Relaxed surfaces of ZrScC2 (R-3m)

Miller indices refer to the conventional cell with roughly a = 3.3 Å, c = 16.2 Å. A slab's termination, or an adsorbate's site, needn't be the most stable one. Unless it was free, the lattice is the bulk crystal's, which may come from another functional.

A (10-14) slab (8 C, 4 Sc and 4 Zr atoms), relaxed in r2SCAN:
16
Lattice="3.3246 0 0 0 6.6373 0 0 0 22.0776" pbc="T T F"
C 0 3.346 7.539
C 0 6.584 7.55
Sc 1.662 1.658 7.56
Zr 1.662 4.957 7.57
C 1.662 4.999 9.815
Zr 0 0.002 9.873
C 1.662 1.631 9.883
Sc 0 3.316 9.881
C 0 0.034 12.194
Zr 1.662 1.664 12.205
Sc 1.662 4.986 12.196
C 0 3.304 12.262
Sc 0 0.008 14.517
C 1.662 1.719 14.528
Zr 0 3.346 14.507
C 1.662 4.957 14.538

A (10-14) slab with F added as an adsorbate (16 C, 1 F, 8 Sc and 8 Zr atoms), relaxed in r2SCAN with the first 16 atoms held:
33
Lattice="-6.6491 0 0 -3.3246 -6.6373 0 0 0 22.0776" pbc="T T F"
Sc -8.311 -4.98 6.31
Sc -4.987 -4.98 6.31
C -6.649 -3.292 6.289
C -3.325 -3.292 6.289
Zr -4.987 -1.681 6.32
Zr -1.662 -1.681 6.32
C -6.649 -0.053 6.3
C -3.325 -0.053 6.3
Zr -6.649 -6.636 8.623
Zr -3.325 -6.636 8.623
C -8.311 -5.006 8.633
C -4.987 -5.006 8.633
Sc -6.649 -3.321 8.631
Sc -3.325 -3.321 8.631
C -4.987 -1.638 8.565
C -1.662 -1.638 8.565
C -6.654 -6.597 10.945
C -3.32 -6.597 10.945
Zr -8.311 -4.976 10.931
Sc -4.987 -1.64 10.919
Zr -4.987 -4.992 10.979
C -6.647 -3.331 10.994
C -3.326 -3.331 10.994
Sc -1.662 -1.633 10.967
C -4.987 -1.797 13.147
C -8.311 -4.792 13.151
Zr -6.648 -3.277 13.233
Zr -3.326 -3.277 13.233
C -4.987 -4.935 13.322
C -1.662 -1.648 13.343
Sc -9.907 -6.615 13.408
Sc -6.715 -6.615 13.408
F -8.311 -6.59 14.837

A (10-14) slab with F added as an adsorbate (16 C, 1 F, 8 Sc and 8 Zr atoms), relaxed in r2SCAN with the first 16 atoms held:
33
Lattice="-6.6491 0 0 -3.3246 -6.6373 0 0 0 22.0776" pbc="T T F"
Sc -8.311 -4.98 6.31
Sc -4.987 -4.98 6.31
C -6.649 -3.292 6.289
C -3.325 -3.292 6.289
Zr -4.987 -1.681 6.32
Zr -1.662 -1.681 6.32
C -6.649 -0.053 6.3
C -3.325 -0.053 6.3
Zr -6.649 -6.636 8.623
Zr -3.325 -6.636 8.623
C -8.311 -5.006 8.633
C -4.987 -5.006 8.633
Sc -6.649 -3.321 8.631
Sc -3.325 -3.321 8.631
C -4.987 -1.638 8.565
C -1.662 -1.638 8.565
C -6.649 -6.606 10.937
C -3.325 -6.602 10.942
C -3.325 -3.346 10.922
Zr -8.323 -4.965 10.97
Zr -4.975 -4.965 10.97
C -6.649 -3.338 11.011
Sc -4.973 -1.663 10.957
Sc -1.676 -1.663 10.957
C -8.289 -4.944 13.25
C -5.009 -4.944 13.25
Zr -6.649 -3.292 13.247
Sc -6.649 -6.631 13.274
C -5.007 -1.675 13.259
C -1.642 -1.675 13.259
Sc -6.649 -0.012 13.286
Zr -3.325 -3.3 13.575
F -3.325 -3.365 15.519

A (10-14) slab with F added as an adsorbate (16 C, 1 F, 8 Sc and 8 Zr atoms), relaxed in r2SCAN with the first 16 atoms held:
33
Lattice="-6.6491 0 0 -3.3246 -6.6373 0 0 0 22.0776" pbc="T T F"
Sc -8.311 -4.98 6.31
Sc -4.987 -4.98 6.31
C -6.649 -3.292 6.289
C -3.325 -3.292 6.289
Zr -4.987 -1.681 6.32
Zr -1.662 -1.681 6.32
C -6.649 -0.053 6.3
C -3.325 -0.053 6.3
Zr -6.649 -6.636 8.623
Zr -3.325 -6.636 8.623
C -8.311 -5.006 8.633
C -4.987 -5.006 8.633
Sc -6.649 -3.321 8.631
Sc -3.325 -3.321 8.631
C -4.987 -1.638 8.565
C -1.662 -1.638 8.565
C -6.649 -6.596 10.948
C -3.325 -6.592 10.89
Zr -8.315 -4.975 10.965
Zr -4.983 -4.975 10.965
C -6.649 -3.32 10.998
C -3.325 -3.338 10.998
Sc -4.99 -1.641 10.95
Sc -1.659 -1.641 10.95
C -8.269 -4.881 13.242
C -5.03 -4.881 13.242
Zr -6.649 -3.267 13.248
C -4.944 -1.694 13.249
C -1.705 -1.694 13.249
Sc -6.649 -6.619 13.294
Zr -3.325 -3.278 13.257
Sc -3.325 -6.603 13.561
F -3.325 -6.541 15.426
